Relaxed surfaces of ZrVP (Pnma)

Miller indices refer to the conventional cell with roughly a = 6.5 Å, b = 3.5 Å, c = 7.8 Å. A slab's termination, or an adsorbate's site, needn't be the most stable one. Unless it was free, the lattice is the bulk crystal's, which may come from another functional.

A (112) slab (20 P, 20 V and 20 Zr atoms), relaxed in PBEsol:
60
Lattice="7.4322 0 0 3.249 9.9496 0 0 0 25.9357" pbc="T T F"
P 5.926 3.91 7.486
P 1.504 1.473 7.607
V 7.394 5.684 7.733
Zr 3.441 3.197 7.867
Zr 9.258 8.098 8.127
V 3.543 0.309 8.295
Zr 6.334 1.346 8.255
V 4.506 9.127 8.288
P 6.635 7.895 8.385
Zr 4.704 6.142 8.5
P 2.161 5.501 8.587
V 8.059 3.587 8.808
P 4.361 1.971 9.928
V 5.784 3.926 9.932
P 10.493 9.592 10.057
Zr 1.806 1.389 10.261
Zr 7.604 6.217 10.385
V 2.891 7.228 10.534
V 5.232 8.396 10.512
Zr 7.949 9.403 10.676
Zr 3.044 4.293 10.846
P 5.035 6.062 11.08
V 6.486 1.761 11.178
P 7.925 3.716 11.198
V 4.178 2.032 12.323
P 2.747 0.087 12.351
P 8.906 7.674 12.443
Zr 3.424 9.451 12.66
Zr 5.967 4.341 12.857
V 8.713 5.34 12.985
V 3.592 6.506 12.95
Zr 6.339 7.505 13.078
Zr 1.449 2.395 13.275
P 3.4 4.172 13.493
P 6.31 1.809 13.584
V 8.127 9.814 13.613
P 4.381 8.131 14.738
V 2.571 0.135 14.757
P 7.271 5.784 14.856
Zr 9.262 7.554 15.09
Zr 4.357 2.443 15.26
V 7.073 3.45 15.424
V 1.983 4.618 15.402
Zr 4.702 5.629 15.551
Zr 7.251 0.508 15.675
P 1.813 2.254 15.879
V 6.522 7.921 16.004
P 7.945 9.875 16.008
V 4.247 8.259 17.128
P 2.713 6.345 17.349
Zr 7.602 5.704 17.436
V 5.514 1.588 17.641
V 7.8 2.719 17.648
P 5.671 3.951 17.551
Zr 2.723 0.55 17.681
Zr 3.048 3.749 17.809
Zr 8.865 8.649 18.068
V 4.912 6.162 18.203
P 7.553 0.423 18.329
P 6.38 7.936 18.449

A (210) slab (20 P, 20 V and 20 Zr atoms), relaxed in PBEsol:
60
Lattice="7.8266 0 0 0 9.5635 0 0 0 25.8595" pbc="T T F"
P 0.984 0.519 7.511
P 2.93 5.301 7.511
Zr 2.489 2.694 7.824
Zr 1.425 7.476 7.824
V 7.444 2.42 8.313
V 0.522 4.709 8.292
V 4.296 7.202 8.313
V 3.392 9.491 8.292
P 4.99 1.722 8.594
Zr 5.224 4.35 8.591
P 6.75 6.504 8.594
Zr 6.515 9.132 8.591
P 1.118 3.062 9.972
P 2.795 7.844 9.972
Zr 1.307 0.437 10.159
Zr 2.606 5.219 10.159
V 4.36 0.049 10.52
V 3.484 2.447 10.5
V 7.38 4.831 10.52
V 0.429 7.229 10.5
Zr 6.473 2.061 10.931
Zr 5.267 6.842 10.931
P 4.972 4.222 11.183
P 6.768 9.003 11.183
P 2.849 0.818 12.28
P 1.064 5.6 12.28
Zr 1.324 2.98 12.555
Zr 2.589 7.762 12.555
V 0.445 0.218 12.911
V 4.359 2.575 12.948
V 3.468 5 12.911
V 7.381 7.357 12.948
Zr 6.502 4.595 13.305
Zr 5.237 9.376 13.305
P 6.762 1.975 13.579
P 4.977 6.757 13.579
P 2.855 3.353 14.676
P 1.059 8.135 14.676
Zr 2.56 0.733 14.929
Zr 1.353 5.514 14.929
V 0.447 2.744 15.339
V 3.466 7.526 15.339
V 7.397 0.346 15.36
V 4.343 5.128 15.36
Zr 5.221 2.356 15.7
Zr 6.519 7.138 15.7
P 6.708 4.513 15.888
P 5.032 9.294 15.888
P 1.077 1.071 17.266
Zr 2.602 3.224 17.269
P 2.836 5.852 17.266
Zr 1.311 8.006 17.269
V 3.531 0.373 17.547
V 0.382 5.155 17.547
V 7.305 2.866 17.567
V 4.435 7.648 17.567
Zr 6.402 0.099 18.035
Zr 5.338 4.881 18.035
P 4.897 2.274 18.349
P 6.843 7.056 18.349

A (101) slab (12 P, 12 V and 12 Zr atoms), relaxed in PBEsol:
36
Lattice="3.4747 0 0 0 10.2186 0 0 0 28.8282" pbc="T T F"
P 0.869 7.901 7.535
Zr 2.606 9.889 7.63
Zr 0.869 5.184 7.977
V 2.606 2.809 8.512
P 0.869 1.159 8.876
V 2.606 7.188 9.018
V 0.869 9.038 9.755
P 2.606 4.839 9.87
V 0.869 3.193 10.28
Zr 2.606 0.855 10.86
Zr 0.869 6.285 11.241
P 2.606 8.291 11.251
P 0.869 1.932 12.533
Zr 2.606 3.938 12.549
Zr 0.869 9.367 12.948
V 2.606 7.029 13.484
P 0.869 5.398 13.901
V 2.606 1.222 14.059
V 0.869 3.002 14.769
P 2.606 9.045 14.927
V 0.869 7.414 15.344
Zr 2.606 5.076 15.88
Zr 0.869 0.286 16.28
P 2.606 2.292 16.295
P 0.869 6.152 17.577
Zr 2.606 8.157 17.588
Zr 0.869 3.369 17.968
V 2.606 1.031 18.548
P 0.869 9.604 18.958
V 2.606 5.405 19.073
V 0.869 7.255 19.81
P 2.606 3.065 19.952
V 0.869 1.415 20.316
Zr 2.606 9.259 20.851
Zr 0.869 4.554 21.198
P 2.606 6.542 21.293

A (212) slab (24 P, 24 V and 24 Zr atoms), relaxed in PBEsol:
72
Lattice="9.5635 0 0 -4.5135 9.1678 0 0 0 27.1788" pbc="T T F"
P -3.675 8.276 7.593
Zr 3.323 8.628 7.683
Zr 2.953 0.46 8.221
P 5.57 0.684 8.389
V 0.128 1.395 8.436
P 1.994 2.972 8.44
V 5.083 6.135 8.428
V 7.377 2.157 8.857
Zr 4.593 3.152 8.9
V -2.174 6.818 8.9
P 6.787 4.543 9.164
Zr -0.164 4.221 9.459
Zr 0.697 7.398 9.507
P 3.308 7.02 9.657
V 2.573 4.799 10.202
V 7.255 0.225 10.308
Zr -4.053 8.42 10.253
P -1.441 8.526 10.539
P -0.55 1.892 10.618
V 4.825 1.029 10.734
V 5.025 5.565 10.747
Zr 2.081 1.943 10.889
P 4.221 3.393 11.445
Zr 6.849 3.066 11.524
P 0.835 5.76 11.586
Zr -1.789 6.121 11.568
Zr 2.978 7.198 12.247
V 0.054 3.596 12.302
V 0.224 8.146 12.326
P 6.477 0.648 12.564
P 5.604 7.279 12.607
V 2.481 4.339 12.796
V -2.214 8.942 12.781
Zr 9.101 0.716 12.959
P 1.698 2.166 13.502
Zr 4.328 1.815 13.569
Zr 5.235 4.866 13.609
P -1.698 4.516 13.677
Zr 0.462 5.966 14.22
V 7.082 2.342 14.383
V -2.3 6.907 14.397
P 3.087 6.034 14.615
P -0.554 8.57 14.571
V -0.054 3.085 14.877
V 4.826 7.704 14.852
Zr 2.072 8.651 14.932
Zr 1.789 0.56 15.61
P 8.729 0.922 15.593
P 5.343 3.289 15.734
Zr 2.714 3.616 15.655
Zr -2.081 4.739 16.29
V 4.539 1.116 16.432
V 4.739 5.653 16.445
P 0.55 4.79 16.56
P -3.072 7.323 16.64
V 2.308 6.457 16.871
Zr -0.461 7.43 16.926
V 6.991 1.882 16.977
P 1.742 8.83 17.522
Zr 0.164 2.461 17.719
Zr 4.353 8.452 17.671
P 2.776 2.139 18.015
Zr 4.97 3.529 18.279
V 2.187 4.525 18.322
V -2.339 9.031 18.278
P 7.569 3.71 18.739
V -0.128 5.287 18.743
V 4.481 0.546 18.751
P 3.994 5.998 18.79
Zr -2.953 6.222 18.957
Zr 1.727 7.221 19.496
P -0.839 7.573 19.586

A (211) slab (20 P, 20 V and 20 Zr atoms), relaxed in PBEsol with the first 22 atoms held:
60
Lattice="8.5633 0 0 -2.8199 9.1383 0 0 0 25.7858" pbc="T T F"
V 3.514 1.033 11.134
V 2.229 8.105 11.436
P -0.082 3.195 12.111
Zr 3.732 5.678 12.067
P 4.199 3.079 12.223
V 6.386 4.383 12.313
Zr 0.861 0.744 12.42
Zr 6.293 1.464 12.434
V -2.052 6.962 12.541
P 0.134 8.266 12.63
P 4.416 8.15 12.742
Zr 0.601 5.668 12.787
V 2.104 3.241 13.417
V 3.639 1.174 13.719
Zr 2.322 7.885 14.35
P -1.492 5.403 14.394
P 2.789 5.287 14.507
V 4.976 6.591 14.596
Zr -0.549 2.951 14.703
Zr 4.883 3.671 14.717
V 7.921 0.032 14.824
P 1.544 1.336 14.913
P -0.181 7.84 7.541
Zr 6.619 1.218 7.607
P 4.22 7.796 7.667
V 0.605 0.045 7.921
Zr 0.909 5.451 7.946
Zr 6.282 6.211 7.929
V 0.784 2.521 8.139
P 2.973 3.816 8.065
P 7.333 3.78 8.063
Zr 3.347 1.184 8.271
V 2.088 7.973 8.841
V 3.587 5.952 9.15
Zr 5.15 3.48 9.69
P 5.581 0.872 9.919
P 1.368 0.986 9.911
V 7.808 2.167 9.997
Zr -0.571 7.64 10.162
Zr 4.874 8.389 10.188
V -0.642 4.758 10.252
P 1.533 6.069 10.36
Zr 2.022 3.459 10.53
P 5.8 5.93 10.451
P 5.788 1.21 14.963
Zr -0.836 7.866 15.07
V 0.698 5.494 15.741
V 2.216 3.384 16.054
Zr 3.757 0.984 16.613
V 3.639 8.828 16.71
Zr 6.59 5.08 16.917
Zr 3.493 5.856 16.925
P 5.64 7.537 16.855
V 6.532 2.126 16.966
P 1.585 7.615 16.966
Zr 0.613 0.935 17.268
P 4.476 3.433 17.333
P 0.065 3.487 17.252
V -0.572 7.388 17.752
V 0.734 5.67 18.066

A (311) slab (24 P, 24 V and 24 Zr atoms), relaxed in PBEsol:
72
Lattice="8.5633 0 0 -4.2298 11.5731 0 0 0 25.6892" pbc="T T F"
Zr -0.486 11.01 7.677
Zr 5.205 6.879 8.068
P -2.657 9.397 8.137
P 1.574 9.483 8.06
V 4.877 2.075 8.195
V -0.612 8.222 8.384
P 1.251 4.376 8.527
P 5.697 4.358 8.577
V -0.779 5.781 8.632
Zr 1.946 6.931 8.746
V 6.275 0.266 8.763
Zr -0.855 2.831 9.217
Zr 2.266 2.05 9.332
V 3.532 4.686 9.722
Zr 3.727 9.435 9.7
P 0.063 0.437 9.81
P 4.279 0.503 9.921
V -2.065 10.795 9.999
V -2.145 8.181 10.281
P 4.172 6.916 10.4
P -0.026 7.046 10.43
V 5.054 2.733 10.453
Zr 0.613 9.589 10.555
Zr 6.284 5.388 10.988
Zr 0.844 4.663 11.15
Zr 6.569 0.501 11.588
P 2.945 3.141 11.614
V 2.125 7.311 11.585
V 0.768 1.808 11.764
P 7.265 3.053 11.774
P -1.505 9.638 12.124
V -3.599 10.858 12.052
P 2.792 9.549 12.224
Zr 3.413 0.627 12.339
V 3.634 5.35 12.256
Zr 4.884 7.995 12.718
Zr -0.55 7.308 12.971
Zr 5.15 3.102 13.35
V 0.7 9.953 13.433
P 1.541 5.754 13.465
V -0.631 4.445 13.637
P 5.838 5.665 13.566
P 1.298 0.677 13.915
V 7.795 1.922 13.925
P 5.618 0.589 14.076
Zr 1.994 3.229 14.101
V 2.209 7.992 14.104
Zr 3.49 10.64 14.54
Zr -1.951 9.915 14.701
Zr 3.721 5.714 15.134
V 3.509 0.997 15.237
P 4.359 8.257 15.259
P 0.161 8.387 15.289
V -2.085 7.122 15.408
V 6.398 4.508 15.69
P 4.285 3.227 15.768
P -0.063 3.293 15.88
Zr 0.607 5.867 15.989
V 0.801 10.617 15.967
Zr 6.298 1.68 16.357
Zr 0.855 0.898 16.472
V 2.288 3.464 16.926
Zr 2.387 8.372 16.943
V -3.451 9.522 17.058
P -1.364 10.945 17.112
P 3.082 10.927 17.163
V 4.945 7.081 17.305
V 3.686 1.655 17.494
P 2.759 5.82 17.629
P -1.572 5.906 17.552
Zr -0.871 8.423 17.621
Zr 4.819 4.293 18.012

A (103) slab (20 P, 20 V and 20 Zr atoms), relaxed in PBEsol:
60
Lattice="3.4747 0 0 0 21.207 0 0 0 26.4124" pbc="T T F"
P 2.606 0.967 7.635
V 2.606 16.028 7.786
P 2.606 18.388 7.971
Zr 2.606 9.086 8.265
Zr 0.869 2.745 8.424
V 0.869 6.863 8.35
Zr 2.606 12.789 8.398
Zr 0.869 20.386 8.4
V 2.606 5.115 8.507
P 0.869 14.714 8.739
V 0.869 17.162 9.107
P 0.869 10.905 9.198
P 2.606 7.023 9.978
V 2.606 0.867 10.089
P 2.606 3.323 10.343
V 0.869 12.985 10.611
Zr 2.606 15.349 10.67
Zr 2.606 18.908 10.698
Zr 0.869 5.241 10.849
Zr 0.869 8.747 10.884
V 2.606 11.065 10.889
P 0.869 20.83 11.173
V 0.869 2.087 11.509
P 0.869 17.109 11.634
P 2.606 13.093 12.322
V 2.606 6.937 12.505
P 2.606 9.403 12.784
Zr 2.606 0.267 13.095
Zr 2.606 3.769 13.139
V 0.869 19.107 13.103
Zr 0.869 11.332 13.273
Zr 0.869 14.834 13.317
V 2.606 17.201 13.309
P 0.869 5.698 13.628
V 0.869 8.163 13.908
P 0.869 2.008 14.091
P 2.606 19.199 14.778
V 2.606 13.014 14.904
P 2.606 15.478 15.239
V 0.869 4.036 15.524
Zr 2.606 6.354 15.528
Zr 2.606 9.86 15.563
Zr 0.869 17.4 15.715
Zr 0.869 20.959 15.742
V 2.606 2.115 15.802
P 0.869 11.778 16.07
V 0.869 14.234 16.323
P 0.869 8.078 16.434
P 2.606 4.196 17.214
V 2.606 19.146 17.306
P 2.606 0.386 17.674
V 0.869 9.986 17.906
Zr 0.869 2.312 18.015
Zr 2.606 12.355 17.988
Zr 2.606 15.922 18.012
Zr 0.869 6.014 18.147
V 2.606 8.238 18.062
P 0.869 17.92 18.441
V 0.869 20.28 18.626
P 0.869 14.133 18.777

A (013) slab (20 P, 20 V and 20 Zr atoms), relaxed in PBEsol:
60
Lattice="6.57 0 0 0 13.0353 0 0 0 24.3516" pbc="T T F"
Zr 0.321 5.626 7.583
Zr 2.964 12.143 7.583
P 1.698 1.464 7.68
P 1.587 7.981 7.68
V 2.446 3.666 8.03
V 0.839 10.184 8.03
P 4.817 4.097 8.196
P 5.038 10.614 8.196
V 4.058 1.739 8.319
V 5.797 8.256 8.319
Zr 3.535 6.386 8.507
Zr 6.32 12.903 8.507
Zr 0.215 2.885 9.538
Zr 3.07 9.403 9.538
P 1.576 5.164 9.765
P 1.709 11.681 9.765
V 2.444 0.956 9.965
V 0.841 7.474 9.965
V 5.729 5.566 10.227
V 4.126 12.083 10.227
P 4.873 1.324 10.46
P 4.982 7.842 10.46
Zr 3.553 3.63 10.577
Zr 6.302 10.148 10.577
Zr 0.265 0.089 11.656
Zr 3.02 6.607 11.656
P 1.551 2.414 11.849
P 1.734 8.932 11.849
V 0.842 4.717 11.996
V 2.443 11.234 11.996
V 5.728 2.761 12.356
V 4.127 9.279 12.356
P 5.019 5.064 12.503
P 4.836 11.581 12.503
Zr 3.549 0.871 12.696
Zr 6.305 7.389 12.696
Zr 3.017 3.847 13.775
Zr 0.268 10.365 13.775
P 1.697 6.154 13.891
P 1.588 12.672 13.891
V 0.841 1.912 14.124
V 2.444 8.43 14.124
V 5.729 0.004 14.386
V 4.126 6.522 14.386
P 4.994 2.314 14.586
P 4.861 8.832 14.586
Zr 6.355 4.593 14.813
Zr 3.5 11.11 14.813
Zr 3.035 1.092 15.844
Zr 0.25 7.61 15.844
V 2.512 5.739 16.032
V 0.773 12.257 16.032
P 1.753 3.381 16.155
P 1.532 9.899 16.155
V 4.124 3.812 16.322
V 5.731 10.329 16.322
P 4.872 6.014 16.671
P 4.983 12.532 16.671
Zr 6.249 1.852 16.769
Zr 3.606 8.37 16.769

A (102) slab (16 P, 16 V and 16 Zr atoms), relaxed in PBEsol with the first 19 atoms held:
48
Lattice="3.4747 0 0 0 15.2942 0 0 0 28.0022" pbc="T T F"
Zr 2.606 10.111 11.683
V 2.606 1.507 12.13
Zr 2.606 13.577 12.283
P 2.606 3.89 12.836
P 0.869 11.676 12.919
P 2.606 7.623 12.989
P 0.869 0.115 13.071
Zr 0.869 5.722 13.624
V 0.869 2.499 13.778
Zr 0.869 9.189 14.224
V 2.606 11.511 14.591
V 0.869 13.433 14.679
Zr 2.606 0.461 15.046
V 2.606 7.151 15.492
Zr 2.606 3.927 15.645
P 2.606 9.535 16.198
P 0.869 2.027 16.281
P 0.869 5.759 16.433
P 2.606 13.268 16.351
Zr 0.869 13.375 7.567
V 2.606 0.265 7.941
V 0.869 2.093 8.042
Zr 2.606 4.307 8.32
V 2.606 11.258 8.829
Zr 2.606 7.944 9.036
P 0.869 5.956 9.535
P 2.606 13.59 9.473
P 2.606 1.987 9.655
P 0.869 9.784 9.677
Zr 0.869 0.096 10.268
V 0.869 12.157 10.383
Zr 0.869 3.548 10.85
V 2.606 5.852 11.233
V 0.869 7.786 11.266
Zr 0.869 11.351 16.989
V 0.869 8.156 17.083
Zr 0.869 14.835 17.566
V 2.606 1.815 17.939
V 0.869 3.77 18.026
Zr 2.606 6.075 18.478
V 2.606 12.828 18.839
Zr 2.606 9.56 19.021
P 0.869 7.698 19.502
P 2.606 15.185 19.558
P 2.606 3.607 19.653
P 0.869 11.458 19.777
Zr 0.869 1.714 20.225
V 0.869 13.764 20.326

A (113) slab (24 P, 24 V and 24 Zr atoms), relaxed in PBEsol:
72
Lattice="7.4322 0 0 -2.5587 12.09 0 0 0 26.1155" pbc="T T F"
V 6.213 2.474 7.707
P 0.556 4.238 7.825
Zr 3.129 4.746 7.758
Zr 0.17 6.826 7.766
P 3.14 10.161 7.9
V 2.808 7.746 8.118
P 4.98 6.615 8.2
P 2.759 0.496 8.299
V 5.15 8.931 8.347
Zr 0.544 9.925 8.51
Zr -2.338 11.864 8.506
V 4.183 2.337 8.81
V 2.32 12.055 9.439
Zr 1.439 2.524 9.623
Zr 5.963 4.506 9.563
P 6.329 1.848 9.9
V 1.283 5.505 9.935
P 1.408 7.905 9.96
V 3.565 6.63 10.21
P 3.406 4.22 10.256
P -1.44 10.197 10.271
Zr -1.127 7.58 10.514
Zr 3.428 9.562 10.481
V -0.002 12.088 10.676
V 0.668 9.734 11.476
Zr 4.351 2.163 11.632
Zr 7.254 0.169 11.657
P 2.127 11.633 11.836
P -0.159 5.514 11.886
V -0.353 3.117 11.963
P 1.777 1.87 12.205
V 1.962 4.272 12.165
P 4.359 7.864 12.28
Zr 4.707 5.236 12.498
Zr 1.797 7.224 12.472
V -1.621 9.769 12.638
V -0.937 7.388 13.478
Zr 3.076 9.933 13.644
Zr 0.167 11.921 13.618
P 0.514 9.293 13.835
P 5.655 3.197 13.91
V 5.471 0.794 13.95
V 0.353 1.95 14.152
P -2.4 11.642 14.23
P 2.747 5.524 14.279
Zr 3.082 2.904 14.483
Zr 0.178 4.898 14.458
V 4.205 7.423 14.639
V 4.875 5.069 15.439
Zr 1.445 7.595 15.635
Zr -1.432 9.577 15.601
P -1.119 6.959 15.845
P 4.026 0.847 15.86
V 1.309 10.527 15.906
P 1.103 3.219 16.216
P 3.466 9.252 16.156
V 3.591 11.652 16.18
Zr 5.993 2.543 16.492
Zr 1.469 0.561 16.553
V 2.554 5.102 16.676
V 3.249 2.73 17.305
Zr -0.221 5.293 17.609
Zr 4.33 7.232 17.606
P 4.673 4.571 17.817
V -0.276 8.226 17.769
P -0.106 10.541 17.915
V 2.065 9.41 17.997
P 1.734 6.995 18.216
P 6.876 0.829 18.291
Zr 4.704 10.331 18.35
Zr 4.304 0.32 18.357
V 1.22 2.593 18.409

A (104) slab (24 P, 24 V and 24 Zr atoms), relaxed in PBEsol with the first 29 atoms held:
72
Lattice="3.4747 0 0 0 27.4206 0 0 0 26.3983" pbc="T T F"
V 2.606 23.33 11.184
V 2.606 13.027 11.251
P 0.869 1.956 11.397
P 2.606 15.511 11.351
Zr 0.869 20.988 11.397
Zr 0.869 17.481 11.666
Zr 2.606 9.94 12.19
Zr 2.606 6.432 12.458
P 0.869 11.909 12.505
P 2.606 25.464 12.459
V 0.869 14.393 12.605
V 0.869 4.091 12.672
V 2.606 2.206 13.059
V 2.606 19.324 13.126
P 2.606 21.808 13.226
P 0.869 8.253 13.272
Zr 0.869 27.285 13.273
Zr 0.869 23.777 13.541
Zr 2.606 16.236 14.065
P 2.606 4.34 14.334
Zr 2.606 12.729 14.334
P 0.869 18.206 14.38
V 0.869 10.387 14.547
V 0.869 20.69 14.48
V 2.606 8.503 14.934
V 2.606 25.621 15.001
P 2.606 0.684 15.102
Zr 0.869 6.161 15.148
P 0.869 14.55 15.148
P 2.606 2.985 7.618
V 2.606 0.59 7.677
Zr 0.869 4.912 8.026
Zr 2.606 24.812 8.551
P 0.869 26.757 8.716
P 2.606 12.936 8.803
Zr 2.606 21.102 8.756
V 0.869 1.822 8.864
V 0.869 18.881 9.029
V 2.606 17.145 9.347
V 2.606 6.729 9.405
P 2.606 9.183 9.532
Zr 0.869 14.771 9.469
P 0.869 23.001 9.52
Zr 0.869 11.212 9.727
Zr 2.606 3.671 10.326
Zr 2.606 0.132 10.583
P 0.869 5.623 10.615
P 2.606 19.187 10.634
V 0.869 8.09 10.726
V 0.869 25.204 10.749
Zr 0.869 2.632 15.43
Zr 2.606 22.523 15.954
P 2.606 10.702 16.193
Zr 2.606 19.034 16.202
P 0.869 24.485 16.276
V 0.869 26.956 16.305
V 0.869 16.673 16.444
V 2.606 14.84 16.767
V 2.606 4.505 16.862
P 2.606 6.977 17.003
Zr 0.869 12.57 16.993
P 0.869 20.82 16.98
Zr 0.869 8.915 17.174
Zr 2.606 1.362 17.84
P 0.869 3.386 18.105
V 0.869 5.751 18.074
P 2.606 17.012 18.065
Zr 2.606 25.229 18.136
V 0.869 22.86 18.271
V 2.606 21.123 18.595
Zr 0.869 18.869 18.801
P 0.869 27.071 18.759

A (001) slab (8 P, 8 V and 8 Zr atoms), relaxed in PBEsol:
24
Lattice="3.4747 0 0 0 6.57 0 0 0 29.3947" pbc="T T F"
Zr 2.606 6.279 7.593
P 0.869 1.683 7.797
V 0.869 4.115 8.401
V 2.606 2.446 9.263
P 2.606 4.857 9.868
Zr 0.869 0.25 10.155
Zr 0.869 3.557 11.403
P 2.606 1.571 11.662
V 2.606 5.735 12.288
V 0.869 0.862 13.194
P 0.869 5.021 13.806
Zr 2.606 3.044 14.067
Zr 2.606 6.328 15.328
P 0.869 1.736 15.589
V 0.869 4.147 16.201
V 2.606 2.451 17.107
P 2.606 4.856 17.733
Zr 0.869 0.272 17.992
Zr 0.869 3.535 19.24
P 2.606 1.572 19.526
V 2.606 5.731 20.132
V 0.869 0.83 20.993
P 0.869 4.968 21.597
Zr 2.606 2.994 21.801

A (010) slab (12 P, 12 V and 12 Zr atoms), relaxed in PBEsol:
36
Lattice="6.57 0 0 0 7.8266 0 0 0 23.6868" pbc="T T F"
P 4.898 1.107 7.449
P 1.613 2.806 7.449
Zr 2.91 5.201 7.558
Zr 6.195 6.539 7.558
V 2.615 0.432 7.676
V 5.9 3.481 7.676
Zr 0.279 1.319 9.21
Zr 3.564 2.594 9.21
P 4.96 4.981 9.219
P 1.676 6.759 9.219
V 0.86 4.371 9.261
V 4.144 7.369 9.261
V 2.438 0.431 10.984
P 4.86 1.084 10.975
P 1.575 2.83 10.975
V 5.723 3.482 10.984
Zr 3.014 5.235 10.983
Zr 6.299 6.505 10.983
Zr 0.271 1.322 12.704
Zr 3.556 2.592 12.704
V 0.847 4.345 12.703
P 4.995 4.997 12.712
P 1.71 6.743 12.712
V 4.132 7.395 12.703
V 2.425 0.458 14.426
V 5.71 3.456 14.426
P 4.894 1.068 14.468
P 1.609 2.846 14.468
Zr 3.006 5.233 14.476
Zr 6.29 6.507 14.476
V 0.67 4.346 16.011
V 3.955 7.394 16.011
Zr 0.375 1.288 16.129
Zr 3.66 2.625 16.129
P 4.957 5.02 16.237
P 1.672 6.72 16.237

A (203) slab (24 P, 24 V and 24 Zr atoms), relaxed in PBEsol with the first 28 atoms held:
72
Lattice="3.4747 0 0 0 25.1695 0 0 0 28.2434" pbc="T T F"
V 2.606 7.197 11.864
V 0.869 13.531 11.898
Zr 0.869 21.188 11.866
P 0.869 2.013 11.962
P 0.869 5.692 12.612
Zr 2.606 15.784 12.572
P 2.606 9.465 12.883
Zr 0.869 24.543 12.923
P 2.606 13.144 13.533
V 2.606 1.626 13.597
V 0.869 7.96 13.63
Zr 2.606 19.139 13.629
V 0.869 3.519 13.941
Zr 0.869 11.175 13.909
V 2.606 22.354 13.907
P 0.869 17.17 14.005
Zr 2.606 5.772 14.614
P 0.869 20.849 14.655
P 2.606 24.622 14.926
Zr 0.869 14.531 14.966
P 2.606 3.132 15.576
V 2.606 16.783 15.64
Zr 2.606 9.127 15.672
V 0.869 23.117 15.673
Zr 0.869 1.163 15.952
P 0.869 7.158 16.048
V 2.606 12.342 15.95
V 0.869 18.676 15.984
Zr 2.606 23.972 7.623
P 0.869 22.006 7.913
V 2.606 2.036 7.957
P 0.869 0.529 8.53
P 2.606 4.258 8.799
Zr 0.869 19.44 8.894
P 2.606 7.966 9.535
V 2.606 21.609 9.511
V 0.869 2.777 9.554
Zr 2.606 13.981 9.632
Zr 0.869 6.048 9.788
V 2.606 17.223 9.887
V 0.869 23.571 9.86
P 0.869 12.017 9.951
Zr 2.606 0.611 10.546
P 0.869 15.673 10.572
Zr 0.869 9.423 10.798
P 2.606 19.485 10.82
V 0.869 17.951 11.542
P 2.606 23.144 11.479
Zr 2.606 4 11.577
V 2.606 11.649 11.557
P 0.869 10.816 16.712
Zr 2.606 20.918 16.67
Zr 0.869 4.506 17.007
P 2.606 14.611 16.969
V 0.869 13.057 17.629
P 2.606 18.346 17.638
V 2.606 6.713 17.674
Zr 2.606 24.263 17.708
Zr 0.869 16.315 17.882
V 2.606 2.313 18.024
V 0.869 8.681 18.02
P 0.869 22.307 18.061
Zr 2.606 10.857 18.638
P 0.869 0.777 18.736
P 2.606 4.582 19.02
Zr 0.869 19.825 19.07
P 2.606 8.279 19.615
V 2.606 21.985 19.647
V 0.869 3.016 19.681
Zr 0.869 6.313 19.916
V 0.869 23.788 19.989
Zr 2.606 0.74 20.652

A (201) slab (16 P, 16 V and 16 Zr atoms), relaxed in PBEsol:
48
Lattice="3.4747 0 0 0 16.9761 0 0 0 26.141" pbc="T T F"
P 0.869 1.97 7.484
V 2.606 3.672 7.679
Zr 0.869 6.095 7.85
V 0.869 16.501 7.794
P 0.869 8.812 8.213
Zr 0.869 13.436 8.275
Zr 2.606 10.764 8.8
P 2.606 15.341 8.868
Zr 2.606 1.092 9.288
V 2.606 7.708 9.442
V 0.869 3.525 9.47
P 2.606 5.208 9.568
P 0.869 11.78 10.482
V 2.606 13.457 10.524
V 0.869 9.255 10.661
Zr 0.869 15.85 10.807
P 0.869 1.643 11.226
Zr 0.869 6.192 11.294
Zr 2.606 3.56 11.837
P 2.606 8.115 11.882
Zr 2.606 10.905 12.302
V 2.606 0.519 12.463
V 0.869 13.266 12.491
P 2.606 14.937 12.574
P 0.869 4.582 13.567
V 2.606 6.253 13.65
V 0.869 2.023 13.678
Zr 0.869 8.613 13.839
P 0.869 11.404 14.259
Zr 0.869 15.959 14.304
Zr 2.606 13.327 14.847
P 2.606 0.9 14.915
Zr 2.606 3.669 15.334
V 2.606 10.264 15.48
V 0.869 6.062 15.617
P 2.606 7.739 15.659
P 0.869 14.311 16.574
V 0.869 11.811 16.699
V 2.606 15.994 16.671
Zr 0.869 1.45 16.853
P 0.869 4.178 17.273
Zr 0.869 8.755 17.341
Zr 2.606 6.083 17.866
P 2.606 10.707 17.928
V 2.606 3.018 18.347
Zr 2.606 13.423 18.291
V 0.869 15.846 18.462
P 2.606 0.573 18.657
